Relaxed structures: Fm-3m LiBr(110) on Cmc21 Ag2GeS3(100)

6 cells of LiBr(110) on 3 of Ag2GeS3(100), with [1-1-2] along [010]; the film is strained by +5.0% and +2.3% in the plane and −1.7% along its normal. The learned potential PET-MAD placed the film on the substrate, for up to three pairs of terminations. DFT then relaxed up to 6 Å on each side of the interface, with the rest of the substrate held and the rest of the film rigid, and the same atoms of each slab alone.

The interface (48 Ag, 60 Br, 24 Ge, 60 Li and 72 S atoms), relaxed in r2SCAN+rVV10:
264
Lattice="0 6.995 0 -19.2909 0 0 0 0 53.76" pbc="T T F"
S -18.557 2.043 6.609
S -12.127 2.043 6.609
S -5.697 2.043 6.609
S -15.347 4.957 6.604
S -8.917 4.957 6.604
S -2.487 4.957 6.604
Ag -16.274 2.766 7.257
Ag -9.844 2.766 7.257
Ag -3.414 2.766 7.257
Ag -13.068 4.227 7.253
Ag -6.638 4.227 7.253
Ag -0.207 4.227 7.253
Ge -19.08 1.108 8.49
Ge -12.649 1.108 8.49
Ge -6.219 1.108 8.49
Ge -15.867 5.888 8.488
Ge -9.436 5.888 8.488
Ge -3.006 5.888 8.488
S -14.976 0.989 8.562
S -8.545 0.989 8.562
S -2.115 0.989 8.562
S -18.192 6.005 8.555
S -11.761 6.005 8.555
S -5.331 6.005 8.555
Ag -16.073 2.52 10.338
Ag -9.642 2.52 10.338
Ag -3.212 2.52 10.338
Ag -19.284 4.477 10.34
Ag -12.854 4.477 10.34
Ag -6.423 4.477 10.34
S -18.546 2.107 10.357
S -12.116 2.107 10.357
S -5.685 2.107 10.357
S -15.329 4.892 10.355
S -8.899 4.892 10.355
S -2.469 4.892 10.355
S -15.361 1.36 12.525
S -8.93 1.36 12.525
S -2.5 1.36 12.525
S -18.576 5.635 12.525
S -12.146 5.635 12.525
S -5.715 5.635 12.525
Ag -12.869 1.037 12.569
Ag -6.439 1.037 12.569
Ag -0.008 1.037 12.569
Ag -16.084 5.958 12.569
Ag -9.654 5.958 12.569
Ag -3.224 5.958 12.569
Ge -15.894 2.377 14.371
Ge -9.464 2.377 14.371
Ge -3.034 2.377 14.371
S -18.231 2.51 14.371
S -11.8 2.51 14.371
S -5.37 2.51 14.371
S -15.016 4.485 14.371
S -8.585 4.485 14.371
S -2.155 4.485 14.371
Ge -19.109 4.618 14.371
Ge -12.679 4.618 14.371
Ge -6.249 4.618 14.371
Ag -12.869 1.037 16.173
Ag -6.439 1.037 16.173
Ag -0.008 1.037 16.173
S -15.361 1.36 16.217
S -8.93 1.36 16.217
S -2.5 1.36 16.217
S -18.576 5.635 16.217
S -12.146 5.635 16.217
S -5.715 5.635 16.217
Ag -16.084 5.958 16.173
Ag -9.654 5.958 16.173
Ag -3.224 5.958 16.173
S -18.576 2.138 18.38
S -12.146 2.138 18.38
S -5.715 2.138 18.38
Ag -16.084 2.46 18.424
Ag -9.654 2.46 18.424
Ag -3.224 2.46 18.424
Ag -12.869 4.535 18.424
Ag -6.439 4.535 18.424
Ag -0.008 4.535 18.424
S -15.361 4.857 18.38
S -8.93 4.857 18.38
S -2.5 4.857 18.38
S -15.016 0.988 20.226
S -8.585 0.988 20.226
S -2.155 0.988 20.226
Ge -19.109 1.121 20.226
Ge -12.679 1.121 20.226
Ge -6.249 1.121 20.226
Ge -15.894 5.875 20.226
Ge -9.464 5.875 20.226
Ge -3.034 5.875 20.226
S -18.231 6.007 20.226
S -11.8 6.007 20.226
S -5.37 6.007 20.226
Ag -16.084 2.46 22.027
Ag -9.654 2.46 22.027
Ag -3.224 2.46 22.027
Ag -12.869 4.535 22.027
Ag -6.439 4.535 22.027
Ag -0.008 4.535 22.027
S -18.576 2.138 22.072
S -12.146 2.138 22.072
S -5.715 2.138 22.072
S -15.361 4.857 22.072
S -8.93 4.857 22.072
S -2.5 4.857 22.072
S -8.882 1.259 24.147
S -12.106 5.711 24.149
Ag -16.221 6.133 24.131
Ag -6.367 0.879 24.227
Ag -12.901 1.066 24.25
Ag -19.282 1.114 24.316
S -2.489 1.358 24.285
S -15.363 1.482 24.289
S -5.644 5.467 24.302
S -18.677 5.686 24.285
Ag -9.606 5.867 24.285
Ag -3.159 5.943 24.328
S -15.023 4.711 25.936
Ge -9.486 2.22 25.997
S -18.203 2.633 26.032
S -11.786 2.619 25.986
S -8.539 4.276 25.998
Ge -12.676 4.746 26.015
S -5.339 2.295 26.136
Ge -15.875 2.616 26.086
Ge -6.212 4.399 26.115
Ge -2.983 2.314 26.178
S -2.148 4.461 26.17
Ge -19.112 4.707 26.188
Ag -13.168 0.954 27.275
Ag -9.87 5.875 27.259
Ag -16.061 6.373 27.585
Ag -19.241 1.082 27.715
Ag -6.493 0.808 27.835
S -9.001 1.116 27.8
S -12.24 5.771 27.864
Ag -3.355 5.988 27.866
S -2.444 1.326 28.043
S -15.367 1.787 28.014
S -5.784 5.34 28.006
S -18.45 5.676 28.029
Li -10.221 1.524 30
Br -11.823 3.416 30.143
Br -18.232 1.992 30.225
Br -2.15 4.663 30.152
Li -3.483 2.348 30.304
Br -15.005 6.256 30.305
Br -5.225 0.383 30.418
Li -16.65 4.119 30.388
Li -6.665 4.852 30.431
Li -0.457 6.607 30.408
Br -8.145 2.766 30.501
Li -13.511 1.541 30.609
Li -13.128 5.065 31.759
Br -11.695 0.317 31.872
Li -16.568 0.711 32.04
Li -0.454 3.241 32.041
Li -9.909 3.866 32.013
Br -1.998 1.035 32.058
Br -15.016 2.964 32.082
Br -5.088 3.626 32.132
Br -18.161 5.478 32.069
Li -3.619 5.82 32.055
Br -8.324 5.949 32.105
Li -6.867 1.282 32.165
Li -9.952 0.005 33.923
Br -11.731 4.226 33.919
Li -13.322 1.985 34.042
Br -18.137 2.066 33.994
Li -3.636 2.223 34.034
Br -1.984 4.495 33.993
Li -6.808 4.666 33.968
Br -14.942 6.699 34.02
Br -5.188 6.917 34.049
Br -8.46 2.214 34.062
Li -16.5 4.415 34.068
Li -0.443 6.797 34.069
Li -16.505 0.956 35.873
Br -11.682 0.956 35.873
Li -6.859 0.956 35.873
Br -2.037 0.956 35.873
Br -14.897 3.287 35.873
Li -10.075 3.287 35.873
Br -5.252 3.287 35.873
Li -0.429 3.287 35.873
Br -18.112 5.619 35.873
Li -13.29 5.619 35.873
Br -8.467 5.619 35.873
Li -3.644 5.619 35.873
Br -18.112 2.122 37.764
Li -13.29 2.122 37.764
Br -8.467 2.122 37.764
Li -3.644 2.122 37.764
Li -16.505 4.453 37.764
Br -11.682 4.453 37.764
Li -6.859 4.453 37.764
Br -2.037 4.453 37.764
Br -14.897 6.785 37.764
Li -10.075 6.785 37.764
Br -5.252 6.785 37.764
Li -0.429 6.785 37.764
Li -16.505 0.956 39.655
Br -11.682 0.956 39.655
Li -6.859 0.956 39.655
Br -2.037 0.956 39.655
Br -14.897 3.287 39.655
Li -10.075 3.287 39.655
Br -5.252 3.287 39.655
Li -0.429 3.287 39.655
Br -18.112 5.619 39.655
Li -13.29 5.619 39.655
Br -8.467 5.619 39.655
Li -3.644 5.619 39.655
Br -18.112 2.122 41.546
Li -13.29 2.122 41.546
Br -8.467 2.122 41.546
Li -3.644 2.122 41.546
Li -16.505 4.453 41.546
Br -11.682 4.453 41.546
Li -6.859 4.453 41.546
Br -2.037 4.453 41.546
Br -14.897 6.785 41.546
Li -10.075 6.785 41.546
Br -5.252 6.785 41.546
Li -0.429 6.785 41.546
Li -16.514 0.954 43.328
Li -6.868 0.954 43.328
Li -10.083 3.286 43.328
Li -0.438 3.286 43.328
Li -13.298 5.618 43.328
Li -3.653 5.618 43.328
Br -11.685 0.954 43.41
Br -2.04 0.954 43.41
Br -14.9 3.286 43.41
Br -5.255 3.286 43.41
Br -18.115 5.617 43.41
Br -8.47 5.617 43.41
Br -18.117 2.119 45.287
Br -8.472 2.119 45.287
Br -11.687 4.451 45.287
Br -2.041 4.451 45.287
Br -14.902 6.782 45.287
Br -5.256 6.782 45.287
Li -13.288 2.128 45.507
Li -3.643 2.128 45.507
Li -16.503 4.459 45.507
Li -6.858 4.459 45.507
Li -10.073 6.791 45.507
Li -0.428 6.791 45.507
Li -16.5 0.969 46.839
Li -6.855 0.969 46.839
Li -10.07 3.301 46.839
Li -0.425 3.301 46.839
Li -13.285 5.633 46.839
Li -3.64 5.633 46.839
Br -11.684 0.956 47.202
Br -2.039 0.956 47.202
Br -14.899 3.288 47.202
Br -5.254 3.288 47.202
Br -18.114 5.62 47.202
Br -8.469 5.62 47.202

The strained slab of Fm-3m LiBr(110) alone (60 Br and 60 Li atoms), relaxed in r2SCAN+rVV10:
120
Lattice="0 6.995 0 -19.2909 0 0 0 0 30.24" pbc="T T F"
Br -11.684 4.524 6.646
Br -1.973 4.609 6.625
Br -5.302 6.794 6.632
Br -14.838 6.982 6.604
Br -18.245 2.007 6.661
Br -8.532 2.078 6.658
Li -13.409 2.013 7.038
Li -10.244 6.61 7.048
Li -0.517 6.709 7.038
Li -3.9 1.786 7.059
Li -16.86 3.997 7.097
Li -7.119 4.112 7.065
Li -3.689 5.578 8.296
Li -13.384 5.676 8.268
Li -16.527 0.869 8.356
Li -6.93 0.856 8.373
Li -10.164 3.272 8.37
Li -0.601 3.292 8.352
Br -5.245 3.311 8.536
Br -14.912 3.372 8.542
Br -11.684 0.997 8.59
Br -2.069 1.004 8.585
Br -18.088 5.614 8.56
Br -8.48 5.605 8.566
Br -18.099 2.095 10.439
Br -8.453 2.113 10.445
Br -2.031 4.452 10.44
Br -14.891 6.794 10.44
Br -5.257 6.779 10.44
Li -13.286 2.148 10.529
Li -3.655 2.121 10.52
Br -11.678 4.444 10.451
Li -6.875 4.431 10.528
Li -16.488 4.479 10.52
Li -10.099 6.767 10.539
Li -0.413 6.812 10.532
Li -16.502 0.952 12.307
Br -11.68 0.952 12.307
Li -6.857 0.952 12.307
Br -2.034 0.952 12.307
Br -14.895 3.283 12.307
Li -10.072 3.283 12.307
Br -5.249 3.283 12.307
Li -0.427 3.283 12.307
Br -18.11 5.615 12.307
Li -13.287 5.615 12.307
Br -8.464 5.615 12.307
Li -3.642 5.615 12.307
Br -18.11 2.117 14.198
Li -13.287 2.117 14.198
Br -8.464 2.117 14.198
Li -3.642 2.117 14.198
Li -16.502 4.449 14.198
Br -11.68 4.449 14.198
Li -6.857 4.449 14.198
Br -2.034 4.449 14.198
Br -14.895 6.781 14.198
Li -10.072 6.781 14.198
Br -5.249 6.781 14.198
Li -0.427 6.781 14.198
Li -16.502 0.952 16.089
Br -11.68 0.952 16.089
Li -6.857 0.952 16.089
Br -2.034 0.952 16.089
Br -14.895 3.283 16.089
Li -10.072 3.283 16.089
Br -5.249 3.283 16.089
Li -0.427 3.283 16.089
Br -18.11 5.615 16.089
Li -13.287 5.615 16.089
Br -8.464 5.615 16.089
Li -3.642 5.615 16.089
Br -18.11 2.117 17.98
Li -13.287 2.117 17.98
Br -8.464 2.117 17.98
Li -3.642 2.117 17.98
Li -16.502 4.449 17.98
Br -11.68 4.449 17.98
Li -6.857 4.449 17.98
Br -2.034 4.449 17.98
Br -14.895 6.781 17.98
Li -10.072 6.781 17.98
Br -5.249 6.781 17.98
Li -0.427 6.781 17.98
Br -11.682 0.95 19.844
Br -2.037 0.95 19.844
Li -16.511 0.95 19.762
Li -6.866 0.95 19.762
Br -14.898 3.282 19.844
Li -10.081 3.282 19.762
Br -5.252 3.282 19.844
Li -0.435 3.282 19.762
Br -18.113 5.613 19.844
Li -13.296 5.613 19.762
Br -8.467 5.613 19.844
Li -3.651 5.613 19.762
Br -18.114 2.115 21.721
Br -8.469 2.115 21.721
Br -11.684 4.447 21.721
Br -2.039 4.447 21.721
Br -14.899 6.778 21.721
Br -5.254 6.778 21.721
Li -13.286 2.123 21.941
Li -3.64 2.123 21.941
Li -16.501 4.455 21.941
Li -6.855 4.455 21.941
Li -10.07 6.787 21.941
Li -0.425 6.787 21.941
Li -16.498 0.965 23.274
Li -6.852 0.965 23.274
Li -10.067 3.297 23.274
Li -0.422 3.297 23.274
Li -13.283 5.628 23.274
Li -3.637 5.628 23.274
Br -11.682 0.952 23.636
Br -2.036 0.952 23.636
Br -14.897 3.284 23.636
Br -5.251 3.284 23.636
Br -18.112 5.615 23.636
Br -8.466 5.615 23.636
